Relaxed structures from a DFT study of the bcc Mo(110) / C2/m CuAl(010) junction

They can include metastable forms and reference structures, such as a clean host or a free molecule. Learned potentials proposed many of the starting structures, and made any amorphous part.

The stack (52 Al, 52 Cu and 95 Mo atoms), relaxed in r2SCAN under constraints:
199
Lattice="6.8607 0 0 0.0053 19.5342 0 0 0 33" pbc="T T F"
Mo 2.167 0.514 6.5
Mo 6.5 1.542 6.5
Mo 3.973 2.57 6.5
Mo 1.445 3.598 6.5
Mo 5.779 4.627 6.5
Mo 3.251 5.655 6.5
Mo 0.724 6.683 6.5
Mo 5.057 7.711 6.5
Mo 2.53 8.739 6.5
Mo 0.003 9.767 6.5
Mo 4.336 10.795 6.5
Mo 1.809 11.823 6.5
Mo 6.142 12.851 6.5
Mo 3.615 13.88 6.5
Mo 1.087 14.908 6.5
Mo 5.421 15.936 6.5
Mo 2.893 16.964 6.5
Mo 0.366 17.992 6.5
Mo 4.699 19.02 6.5
Mo 0 0 8.724
Mo 4.333 1.028 8.724
Mo 1.806 2.056 8.724
Mo 6.139 3.084 8.724
Mo 3.612 4.112 8.724
Mo 1.085 5.141 8.724
Mo 5.418 6.169 8.724
Mo 2.891 7.197 8.724
Mo 0.363 8.225 8.724
Mo 4.697 9.253 8.724
Mo 2.169 10.281 8.724
Mo 6.503 11.309 8.724
Mo 3.975 12.337 8.724
Mo 1.448 13.366 8.724
Mo 5.781 14.394 8.724
Mo 3.254 15.422 8.724
Mo 0.727 16.45 8.724
Mo 5.06 17.478 8.724
Mo 2.533 18.506 8.724
Mo 2.191 0.51 10.942
Mo 6.526 1.539 10.943
Mo 3.995 2.568 10.943
Mo 1.461 3.598 10.942
Mo 5.786 4.623 10.94
Mo 3.252 5.655 10.936
Mo 0.717 6.684 10.934
Mo 5.043 7.713 10.935
Mo 2.507 8.743 10.94
Mo 6.834 9.775 10.948
Mo 4.721 19.014 10.948
Mo 4.304 10.799 10.959
Mo 1.781 11.831 10.963
Mo 6.119 12.857 10.972
Mo 3.604 13.88 10.976
Mo 1.086 14.906 10.977
Mo 5.428 15.931 10.972
Mo 2.908 16.959 10.959
Mo 0.385 17.987 10.954
Mo 0.036 0.004 13.148
Mo 1.102 5.13 13.148
Mo 5.413 6.165 13.133
Mo 2.873 7.197 13.139
Mo 0.329 8.214 13.135
Mo 4.382 1.037 13.15
Mo 1.853 2.069 13.158
Mo 6.183 3.088 13.162
Mo 3.643 4.113 13.163
Mo 4.634 9.259 13.155
Mo 2.104 10.271 13.174
Mo 6.432 11.315 13.184
Mo 3.923 12.333 13.211
Mo 1.41 13.361 13.222
Mo 5.776 14.386 13.233
Mo 3.273 15.408 13.218
Mo 0.75 16.442 13.189
Mo 5.094 17.477 13.18
Mo 2.569 18.51 13.154
Mo 2.224 0.548 15.31
Mo 3.29 5.624 15.332
Mo 0.734 6.659 15.288
Mo 5.01 7.647 15.301
Mo 6.715 9.704 15.347
Mo 6.596 1.563 15.351
Mo 4.066 2.613 15.386
Mo 1.51 3.62 15.386
Mo 5.828 4.628 15.386
Mo 2.442 8.73 15.364
Mo 4.216 10.749 15.415
Mo 1.692 11.786 15.39
Mo 6.05 12.808 15.428
Mo 3.566 13.879 15.432
Mo 2.944 17.012 15.362
Mo 0.415 18.064 15.351
Mo 4.763 19.075 15.365
Mo 1.091 14.889 15.469
Mo 5.53 15.947 15.49
Al 2.578 2.019 17.528
Al 2.87 7.133 17.513
Cu 0.551 7.884 17.532
Al 1.375 16.948 17.537
Al 3.132 18.806 17.52
Cu 0.753 0.19 17.632
Al 5.165 1.201 17.617
Al 0.555 5.26 17.611
Cu 5.198 6.3 17.601
Al 5.207 8.858 17.617
Al 3.998 16.086 17.602
Al 5.745 18.016 17.635
Cu 0.366 2.774 17.703
Cu 2.864 4.526 17.713
Cu 3.018 9.703 17.746
Al 0.745 10.354 17.674
Al 3.006 12.136 17.698
Cu 0.552 12.779 17.739
Cu 5.106 3.782 17.787
Cu 5.321 11.257 17.771
Cu 4.855 13.683 17.759
Cu 2.32 14.488 17.81
Al 6.671 15.073 18.059
Cu 3.741 2.796 19.608
Al 4.294 5.225 19.715
Cu 1.859 6.245 19.735
Cu 4.037 7.769 19.72
Cu 1.71 8.74 19.7
Cu 4.127 17.459 19.716
Cu 1.743 18.472 19.717
Cu 1.53 1.441 19.827
Al 1.562 3.879 19.783
Al 6.453 7.179 19.808
Cu 6.283 9.806 19.797
Cu 1.607 11.236 19.833
Al 5.927 12.488 19.801
Cu 1.902 15.976 19.827
Cu 6.229 19.469 19.772
Al 6.106 2.55 19.852
Al 3.879 10.344 19.936
Al 1.628 13.595 19.938
Al 4.257 14.792 19.883
Al 3.762 0.383 20.023
Al 6.559 16.976 20.091
Al 0.866 0.121 21.837
Cu 5.091 3.84 21.792
Cu 2.813 4.917 21.836
Cu 4.992 6.351 21.836
Al 2.538 7.545 21.809
Al 5.146 8.724 21.846
Al 0.887 9.884 21.849
Al 2.548 17.318 21.834
Cu 5.256 1.329 21.874
Cu 0.561 2.801 21.895
Al 0.368 5.379 21.852
Cu 5.252 11.105 21.88
Al 3.008 12.092 21.913
Cu 0.535 12.51 21.871
Cu 5.096 13.598 21.891
Cu 2.798 14.674 21.892
Cu 4.988 16.119 21.88
Al 5.139 18.491 21.901
Al 2.991 2.32 21.975
Al 0.338 15.076 21.978
Cu 6.236 0.019 23.906
Al 3.787 0.479 23.906
Cu 1.566 1.47 23.906
Al 5.932 2.646 23.906
Al 1.688 3.838 23.906
Al 4.304 5.031 23.906
Cu 1.809 6.207 23.906
Al 6.449 7.198 23.906
Cu 4 7.658 23.906
Cu 1.689 8.722 23.906
Cu 6.239 9.786 23.906
Al 3.789 10.246 23.906
Cu 1.569 11.237 23.906
Al 5.935 12.413 23.906
Al 1.69 13.606 23.906
Al 4.307 14.798 23.906
Cu 1.812 15.974 23.906
Al 6.452 16.965 23.906
Cu 4.002 17.425 23.906
Cu 1.692 18.489 23.906
Al 0.872 0.147 25.942
Cu 5.238 1.323 25.942
Al 3.018 2.314 25.942
Cu 0.568 2.774 25.942
Cu 5.118 3.838 25.942
Cu 2.807 4.902 25.942
Al 0.358 5.363 25.942
Cu 4.998 6.353 25.942
Al 2.503 7.53 25.942
Al 5.119 8.722 25.942
Al 0.875 9.914 25.942
Cu 5.241 11.091 25.942
Al 3.02 12.081 25.942
Cu 0.571 12.542 25.942
Cu 5.121 13.606 25.942
Cu 2.81 14.67 25.942
Al 0.36 15.13 25.942
Cu 5.001 16.121 25.942
Al 2.506 17.297 25.942
Al 5.122 18.489 25.942

The stack (50 Al, 50 Cu and 95 Mo atoms), relaxed in r2SCAN under constraints:
195
Lattice="6.8607 0 0 0.0053 19.5342 0 0 0 33" pbc="T T F"
Mo 2.167 0.514 6.5
Mo 6.5 1.542 6.5
Mo 3.973 2.57 6.5
Mo 1.445 3.598 6.5
Mo 5.779 4.627 6.5
Mo 3.251 5.655 6.5
Mo 0.724 6.683 6.5
Mo 5.057 7.711 6.5
Mo 2.53 8.739 6.5
Mo 0.003 9.767 6.5
Mo 4.336 10.795 6.5
Mo 1.809 11.823 6.5
Mo 6.142 12.851 6.5
Mo 3.615 13.88 6.5
Mo 1.087 14.908 6.5
Mo 5.421 15.936 6.5
Mo 2.893 16.964 6.5
Mo 0.366 17.992 6.5
Mo 4.699 19.02 6.5
Mo 0 0 8.724
Mo 4.333 1.028 8.724
Mo 1.806 2.056 8.724
Mo 6.139 3.084 8.724
Mo 3.612 4.112 8.724
Mo 1.085 5.141 8.724
Mo 5.418 6.169 8.724
Mo 2.891 7.197 8.724
Mo 0.363 8.225 8.724
Mo 4.697 9.253 8.724
Mo 2.169 10.281 8.724
Mo 6.503 11.309 8.724
Mo 3.975 12.337 8.724
Mo 1.448 13.366 8.724
Mo 5.781 14.394 8.724
Mo 3.254 15.422 8.724
Mo 0.727 16.45 8.724
Mo 5.06 17.478 8.724
Mo 2.533 18.506 8.724
Mo 0.009 9.759 10.946
Mo 4.349 10.791 10.941
Mo 1.825 11.82 10.941
Mo 6.159 12.853 10.941
Mo 3.629 13.882 10.942
Mo 1.096 14.909 10.94
Mo 5.421 15.938 10.94
Mo 2.891 16.967 10.942
Mo 0.356 17.995 10.943
Mo 4.688 19.026 10.949
Mo 2.152 0.521 10.951
Mo 6.487 1.551 10.957
Mo 3.961 2.58 10.96
Mo 1.438 3.605 10.966
Mo 5.773 4.629 10.977
Mo 3.247 5.652 10.977
Mo 0.72 6.674 10.973
Mo 5.055 7.7 10.96
Mo 2.533 8.726 10.952
Mo 2.194 10.277 13.14
Mo 6.535 11.31 13.145
Mo 4.012 12.345 13.147
Mo 1.486 13.366 13.145
Mo 5.798 14.39 13.142
Mo 3.26 15.416 13.148
Mo 0.716 16.455 13.141
Mo 6.826 0.008 13.177
Mo 4.303 1.029 13.172
Mo 1.783 2.063 13.181
Mo 6.12 3.09 13.202
Mo 3.599 4.124 13.217
Mo 1.079 5.147 13.229
Mo 5.407 6.162 13.232
Mo 2.892 7.182 13.214
Mo 0.367 8.213 13.183
Mo 4.703 9.245 13.164
Mo 5.042 17.481 13.155
Mo 2.504 18.502 13.154
Mo 0.023 9.803 15.316
Mo 4.37 10.775 15.316
Mo 1.889 11.804 15.315
Mo 1.114 14.909 15.328
Mo 5.415 15.942 15.308
Mo 2.859 16.974 15.318
Mo 2.12 0.512 15.379
Mo 6.456 1.509 15.38
Mo 3.949 2.553 15.373
Mo 1.438 3.583 15.367
Mo 5.044 7.772 15.391
Mo 2.515 8.78 15.362
Mo 6.215 12.82 15.353
Mo 3.701 13.849 15.419
Mo 0.293 18.032 15.369
Mo 4.613 19.008 15.384
Mo 5.739 4.63 15.461
Mo 3.227 5.683 15.523
Mo 0.718 6.703 15.455
Al 1.722 13.413 17.435
Al 5.995 14.453 17.432
Al 0.956 16.456 17.449
Cu 2.72 10.438 17.548
Cu 0.286 11.384 17.502
Al 3.495 15.545 17.513
Cu 3.364 1.114 17.629
Cu 1.06 2.146 17.602
Al 5.515 2.821 17.62
Cu 3.17 3.753 17.621
Al 0.895 4.941 17.584
Al 5.382 6.381 17.585
Cu 3.224 7.813 17.645
Al 0.742 8.594 17.561
Cu 5.249 9.563 17.573
Al 4.548 12.154 17.628
Cu 5.516 17.234 17.567
Cu 5.609 0.185 17.672
Cu 3.22 18.092 17.685
Al 1.101 19.198 17.76
Cu 6.761 13.105 19.505
Al 3.796 9.429 19.607
Al 2.254 11.878 19.592
Cu 2.056 14.678 19.6
Cu 6.585 15.68 19.602
Al 6.651 1.078 19.706
Al 2.466 2.263 19.653
Cu 0.012 3.422 19.681
Al 4.559 4.334 19.744
Cu 2.147 4.872 19.727
Cu 6.604 5.854 19.714
Cu 4.199 6.823 19.742
Cu 6.297 8.3 19.67
Al 6.388 10.685 19.667
Cu 4.265 16.675 19.695
Cu 6.462 18.214 19.7
Al 4.047 19.34 19.66
Al 1.767 7.362 19.773
Al 4.474 14.059 19.79
Al 1.867 17.269 19.831
Cu 3.177 0.995 21.709
Cu 0.895 2.071 21.723
Al 0.579 4.69 21.746
Al 5.741 7.045 21.744
Cu 3.223 8.246 21.749
Al 0.98 9.224 21.716
Cu 5.381 9.673 21.697
Cu 3.092 10.739 21.693
Cu 0.791 11.8 21.67
Cu 2.973 13.245 21.68
Al 0.524 14.424 21.665
Al 3.144 15.632 21.736
Al 5.776 16.836 21.709
Cu 3.315 18.022 21.739
Cu 5.475 19.485 21.737
Al 5.296 2.52 21.763
Cu 3.066 3.492 21.751
Al 3.16 5.866 21.787
Al 5.208 12.243 21.797
Al 1.069 19.036 21.78
Al 6.577 0.987 23.769
Al 2.332 2.179 23.769
Cu 6.698 3.356 23.769
Al 4.478 4.346 23.769
Cu 2.028 4.806 23.769
Cu 6.578 5.871 23.769
Cu 4.267 6.935 23.769
Al 1.818 7.395 23.769
Cu 6.458 8.386 23.769
Al 3.963 9.562 23.769
Al 6.579 10.754 23.769
Al 2.335 11.946 23.769
Cu 6.701 13.123 23.769
Al 4.48 14.113 23.769
Cu 2.031 14.574 23.769
Cu 6.581 15.638 23.769
Cu 4.27 16.702 23.769
Al 1.82 17.162 23.769
Cu 6.461 18.153 23.769
Al 3.966 19.329 23.769
Cu 3.146 0.987 25.805
Cu 0.836 2.051 25.805
Al 5.247 2.511 25.805
Cu 3.026 3.502 25.805
Al 0.531 4.678 25.805
Al 3.148 5.871 25.805
Al 5.764 7.063 25.805
Cu 3.269 8.239 25.805
Al 1.049 9.23 25.805
Cu 5.46 9.69 25.805
Cu 3.149 10.754 25.805
Cu 0.838 11.818 25.805
Al 5.249 12.279 25.805
Cu 3.029 13.269 25.805
Al 0.534 14.445 25.805
Al 3.15 15.638 25.805
Al 5.767 16.83 25.805
Cu 3.272 18.006 25.805
Al 1.051 18.997 25.805
Cu 5.462 19.457 25.805

The stack (49 Al, 49 Cu and 95 Mo atoms), relaxed in r2SCAN under constraints:
193
Lattice="6.8607 0 0 0.0053 19.5342 0 0 0 33" pbc="T T F"
Mo 2.167 0.514 6.5
Mo 6.5 1.542 6.5
Mo 3.973 2.57 6.5
Mo 1.445 3.598 6.5
Mo 5.779 4.627 6.5
Mo 3.251 5.655 6.5
Mo 0.724 6.683 6.5
Mo 5.057 7.711 6.5
Mo 2.53 8.739 6.5
Mo 0.003 9.767 6.5
Mo 4.336 10.795 6.5
Mo 1.809 11.823 6.5
Mo 6.142 12.851 6.5
Mo 3.615 13.88 6.5
Mo 1.087 14.908 6.5
Mo 5.421 15.936 6.5
Mo 2.893 16.964 6.5
Mo 0.366 17.992 6.5
Mo 4.699 19.02 6.5
Mo 0 0 8.724
Mo 4.333 1.028 8.724
Mo 1.806 2.056 8.724
Mo 6.139 3.084 8.724
Mo 3.612 4.112 8.724
Mo 1.085 5.141 8.724
Mo 5.418 6.169 8.724
Mo 2.891 7.197 8.724
Mo 0.363 8.225 8.724
Mo 4.697 9.253 8.724
Mo 2.169 10.281 8.724
Mo 6.503 11.309 8.724
Mo 3.975 12.337 8.724
Mo 1.448 13.366 8.724
Mo 5.781 14.394 8.724
Mo 3.254 15.422 8.724
Mo 0.727 16.45 8.724
Mo 5.06 17.478 8.724
Mo 2.533 18.506 8.724
Mo 1.433 3.585 10.944
Mo 5.765 4.615 10.939
Mo 3.235 5.646 10.937
Mo 0.711 6.675 10.936
Mo 5.044 7.707 10.933
Mo 2.52 8.742 10.935
Mo 6.859 9.773 10.935
Mo 4.338 10.805 10.942
Mo 2.177 0.507 10.969
Mo 6.495 1.529 10.965
Mo 3.965 2.563 10.954
Mo 1.813 11.835 10.951
Mo 6.151 12.863 10.959
Mo 3.626 13.89 10.97
Mo 1.1 14.913 10.974
Mo 5.433 15.939 10.969
Mo 2.911 16.966 10.965
Mo 0.382 17.989 10.963
Mo 4.714 19.018 10.965
Mo 1.048 5.145 13.137
Mo 5.384 6.168 13.133
Mo 2.861 7.187 13.143
Mo 0.342 8.21 13.138
Mo 4.683 9.249 13.135
Mo 2.168 10.28 13.133
Mo 0.027 0.01 13.214
Mo 4.335 1.042 13.223
Mo 1.792 2.05 13.184
Mo 6.118 3.075 13.168
Mo 3.586 4.106 13.15
Mo 6.514 11.313 13.163
Mo 3.984 12.347 13.183
Mo 1.467 13.374 13.211
Mo 5.805 14.393 13.213
Mo 3.283 15.412 13.214
Mo 0.766 16.442 13.192
Mo 5.096 17.487 13.194
Mo 2.562 18.513 13.193
Mo 1.386 3.62 15.293
Mo 5.726 4.703 15.322
Mo 3.163 5.699 15.333
Mo 5.024 7.715 15.334
Mo 2.494 8.725 15.307
Mo 0.011 9.76 15.295
Mo 4.346 10.709 15.319
Mo 3.953 2.662 15.386
Mo 0.658 6.704 15.367
Mo 1.853 11.772 15.354
Mo 6.159 12.774 15.389
Mo 5.483 15.9 15.394
Mo 2.957 16.941 15.357
Mo 0.429 18.02 15.384
Mo 4.743 19.076 15.393
Mo 2.201 0.544 15.48
Mo 6.524 1.542 15.459
Mo 3.654 13.837 15.465
Mo 1.136 14.852 15.461
Cu 1.644 2.366 17.536
Al 6.012 3.348 17.53
Al 1.574 4.988 17.506
Al 4.695 6.103 17.504
Cu 4.127 9.057 17.528
Cu 1.742 10.063 17.501
Cu 6.169 11.009 17.528
Al 5.658 17.574 17.51
Al 3.975 1.323 17.622
Cu 2.182 7.351 17.558
Al 6.641 8.327 17.572
Al 3.743 11.881 17.569
Cu 1.318 12.872 17.589
Al 5.936 14.268 17.56
Cu 3.788 15.723 17.584
Al 1.374 16.687 17.553
Cu 3.318 18.448 17.573
Cu 0.791 19.371 17.694
Al 0.834 11.226 19.547
Al 5.239 19.5 19.516
Al 0.741 1.367 19.622
Al 2.967 3.396 19.565
Cu 0.544 3.919 19.588
Cu 5.127 4.934 19.623
Cu 2.858 5.995 19.565
Al 0.393 6.531 19.619
Cu 5.004 7.543 19.57
Al 2.509 8.77 19.556
Al 5.118 9.971 19.591
Cu 5.189 12.375 19.584
Al 2.861 13.349 19.649
Cu 5.159 2.388 19.678
Cu 0.428 13.857 19.693
Cu 4.873 14.824 19.721
Cu 2.441 15.83 19.69
Cu 4.517 17.258 19.656
Al 2.168 18.478 19.687
Al 6.854 16.336 19.889
Cu 1.786 7.4 21.622
Cu 3.952 8.866 21.633
Cu 1.618 9.916 21.627
Cu 6.156 10.974 21.649
Al 3.703 11.456 21.649
Cu 1.576 0.172 21.719
Cu 6.114 1.168 21.684
Al 3.678 1.661 21.692
Cu 1.444 2.652 21.683
Al 5.871 3.791 21.681
Al 1.652 5.014 21.651
Al 4.257 6.223 21.651
Al 6.401 8.386 21.679
Cu 1.45 12.408 21.689
Al 5.806 13.611 21.696
Al 1.544 14.782 21.749
Al 4.109 16.002 21.725
Cu 1.638 17.177 21.729
Cu 3.854 18.64 21.664
Al 6.302 18.192 21.823
Al 4.999 0.14 23.728
Al 0.755 1.333 23.728
Cu 5.121 2.509 23.728
Al 2.9 3.499 23.728
Cu 0.451 3.96 23.728
Cu 5.001 5.024 23.728
Cu 2.69 6.088 23.728
Al 0.24 6.548 23.728
Cu 4.881 7.539 23.728
Al 2.386 8.715 23.728
Al 5.002 9.907 23.728
Al 0.758 11.1 23.728
Cu 5.123 12.276 23.728
Al 2.903 13.267 23.728
Cu 0.453 13.727 23.728
Cu 5.003 14.791 23.728
Cu 2.692 15.855 23.728
Al 0.243 16.315 23.728
Cu 4.883 17.306 23.728
Al 2.388 18.482 23.728
Cu 1.569 0.14 25.764
Cu 6.119 1.204 25.764
Al 3.669 1.665 25.764
Cu 1.449 2.655 25.764
Al 5.815 3.832 25.764
Al 1.57 5.024 25.764
Al 4.187 6.216 25.764
Cu 1.692 7.392 25.764
Al 6.332 8.383 25.764
Cu 3.882 8.843 25.764
Cu 1.572 9.907 25.764
Cu 6.122 10.972 25.764
Al 3.672 11.432 25.764
Cu 1.452 12.422 25.764
Al 5.817 13.599 25.764
Al 1.573 14.791 25.764
Al 4.189 15.983 25.764
Cu 1.694 17.16 25.764
Al 6.334 18.15 25.764
Cu 3.885 18.611 25.764

One of the parted halves (95 Mo atoms), relaxed in r2SCAN with the first 38 atoms held:
95
Lattice="6.8607 0 0 0.0053 19.5342 0 0 0 33" pbc="T T F"
Mo 2.167 0.514 6.5
Mo 6.5 1.542 6.5
Mo 3.973 2.57 6.5
Mo 1.445 3.598 6.5
Mo 5.779 4.627 6.5
Mo 3.251 5.655 6.5
Mo 0.724 6.683 6.5
Mo 5.057 7.711 6.5
Mo 2.53 8.739 6.5
Mo 0.003 9.767 6.5
Mo 4.336 10.795 6.5
Mo 1.809 11.823 6.5
Mo 6.142 12.851 6.5
Mo 3.615 13.88 6.5
Mo 1.087 14.908 6.5
Mo 5.421 15.936 6.5
Mo 2.893 16.964 6.5
Mo 0.366 17.992 6.5
Mo 4.699 19.02 6.5
Mo 0 0 8.724
Mo 4.333 1.028 8.724
Mo 1.806 2.056 8.724
Mo 6.139 3.084 8.724
Mo 3.612 4.112 8.724
Mo 1.085 5.141 8.724
Mo 5.418 6.169 8.724
Mo 2.891 7.197 8.724
Mo 0.363 8.225 8.724
Mo 4.697 9.253 8.724
Mo 2.169 10.281 8.724
Mo 6.503 11.309 8.724
Mo 3.975 12.337 8.724
Mo 1.448 13.366 8.724
Mo 5.781 14.394 8.724
Mo 3.254 15.422 8.724
Mo 0.727 16.45 8.724
Mo 5.06 17.478 8.724
Mo 2.533 18.506 8.724
Mo 2.167 0.515 10.951
Mo 6.5 1.543 10.951
Mo 3.973 2.571 10.951
Mo 1.445 3.599 10.951
Mo 5.779 4.627 10.951
Mo 3.251 5.655 10.951
Mo 0.724 6.683 10.951
Mo 5.057 7.711 10.951
Mo 2.53 8.74 10.951
Mo 0.003 9.768 10.951
Mo 4.336 10.796 10.951
Mo 1.809 11.824 10.951
Mo 6.142 12.852 10.951
Mo 3.615 13.88 10.951
Mo 1.087 14.908 10.951
Mo 5.421 15.936 10.951
Mo 2.894 16.965 10.951
Mo 0.366 17.993 10.951
Mo 4.699 19.021 10.951
Mo 0 0.001 13.191
Mo 4.334 1.029 13.191
Mo 1.806 2.057 13.191
Mo 6.139 3.085 13.191
Mo 3.612 4.113 13.191
Mo 1.085 5.141 13.191
Mo 5.418 6.169 13.191
Mo 2.891 7.197 13.191
Mo 0.364 8.226 13.191
Mo 4.697 9.254 13.191
Mo 2.169 10.282 13.191
Mo 6.503 11.31 13.191
Mo 3.975 12.338 13.191
Mo 1.449 13.366 13.191
Mo 5.782 14.394 13.191
Mo 3.254 15.422 13.191
Mo 0.727 16.451 13.191
Mo 5.06 17.479 13.191
Mo 2.533 18.507 13.191
Mo 2.166 0.516 15.302
Mo 6.5 1.544 15.303
Mo 3.972 2.572 15.303
Mo 1.445 3.6 15.302
Mo 5.778 4.627 15.303
Mo 3.251 5.656 15.303
Mo 0.724 6.684 15.303
Mo 5.057 7.712 15.303
Mo 2.53 8.74 15.304
Mo 0.003 9.768 15.302
Mo 4.336 10.796 15.303
Mo 1.809 11.825 15.304
Mo 6.143 12.853 15.303
Mo 3.615 13.881 15.303
Mo 1.088 14.909 15.304
Mo 5.422 15.937 15.302
Mo 2.893 16.965 15.303
Mo 0.367 17.994 15.304
Mo 4.7 19.022 15.303

One of the parted halves (50 Al and 50 Cu atoms), relaxed in r2SCAN with the first 40 atoms held:
100
Lattice="6.8607 0 0 0.0053 19.5342 0 0 0 33" pbc="T T F"
Cu 0.888 0.239 23.838
Cu 5.438 1.303 23.838
Cu 3.127 2.367 23.838
Al 0.678 2.827 23.838
Cu 5.318 3.818 23.838
Al 2.823 4.994 23.838
Al 5.439 6.186 23.838
Al 1.195 7.379 23.838
Cu 5.561 8.555 23.838
Al 3.34 9.545 23.838
Cu 0.891 10.006 23.838
Cu 5.441 11.07 23.838
Cu 3.13 12.134 23.838
Al 0.68 12.594 23.838
Cu 5.321 13.585 23.838
Al 2.825 14.761 23.838
Al 5.442 15.953 23.838
Al 1.198 17.146 23.838
Cu 5.563 18.322 23.838
Al 3.343 19.313 23.838
Al 6.252 0.11 25.874
Al 2.008 1.303 25.874
Al 4.624 2.495 25.874
Cu 2.129 3.671 25.874
Al 6.769 4.662 25.874
Cu 4.32 5.122 25.874
Cu 2.009 6.186 25.874
Cu 6.559 7.25 25.874
Al 4.109 7.711 25.874
Cu 1.889 8.701 25.874
Al 6.254 9.878 25.874
Al 2.01 11.07 25.874
Al 4.627 12.262 25.874
Cu 2.131 13.438 25.874
Al 6.772 14.429 25.874
Cu 4.322 14.889 25.874
Cu 2.011 15.953 25.874
Cu 6.561 17.017 25.874
Al 4.112 17.478 25.874
Cu 1.891 18.468 25.874
Al 6.254 0.055 17.647
Al 2.008 1.302 17.638
Al 4.622 2.55 17.647
Al 6.257 9.822 17.647
Al 2.012 11.069 17.638
Al 4.625 12.318 17.647
Al 6.836 4.682 17.749
Cu 4.385 5.147 17.726
Cu 2.01 6.187 17.708
Cu 6.495 7.227 17.727
Al 4.044 7.692 17.748
Al 6.837 14.448 17.748
Cu 4.387 14.914 17.726
Cu 2.011 15.953 17.708
Cu 6.496 16.993 17.726
Al 4.045 17.458 17.75
Cu 2.27 3.687 17.767
Cu 1.749 8.686 17.767
Cu 2.272 13.453 17.767
Cu 1.751 18.453 17.766
Cu 5.438 1.303 19.719
Al 0.711 2.815 19.698
Al 2.865 5.011 19.744
Al 1.153 7.36 19.744
Al 3.307 9.557 19.7
Cu 5.441 11.07 19.719
Al 0.713 12.583 19.699
Al 2.868 14.779 19.744
Al 1.155 17.128 19.744
Al 3.31 19.324 19.699
Cu 0.854 0.255 19.795
Cu 3.161 2.35 19.795
Cu 5.332 3.799 19.797
Al 5.439 6.187 19.753
Cu 5.547 8.574 19.798
Cu 0.857 10.022 19.794
Cu 3.164 12.118 19.795
Cu 5.334 13.566 19.798
Al 5.442 15.953 19.753
Cu 5.549 18.341 19.797
Al 6.247 0.111 21.806
Al 2.008 1.302 21.795
Al 4.629 2.494 21.806
Cu 2.159 3.678 21.79
Al 6.788 4.653 21.788
Cu 4.332 5.135 21.802
Cu 2.009 6.186 21.787
Cu 6.547 7.237 21.803
Al 4.09 7.718 21.789
Cu 1.858 8.694 21.79
Al 6.25 9.878 21.806
Al 2.01 11.07 21.795
Al 4.631 12.261 21.806
Cu 2.162 13.446 21.79
Al 6.791 14.421 21.789
Cu 4.334 14.902 21.802
Cu 2.011 15.953 21.787
Cu 6.55 17.004 21.802
Al 4.093 17.486 21.789
Cu 1.861 18.461 21.79
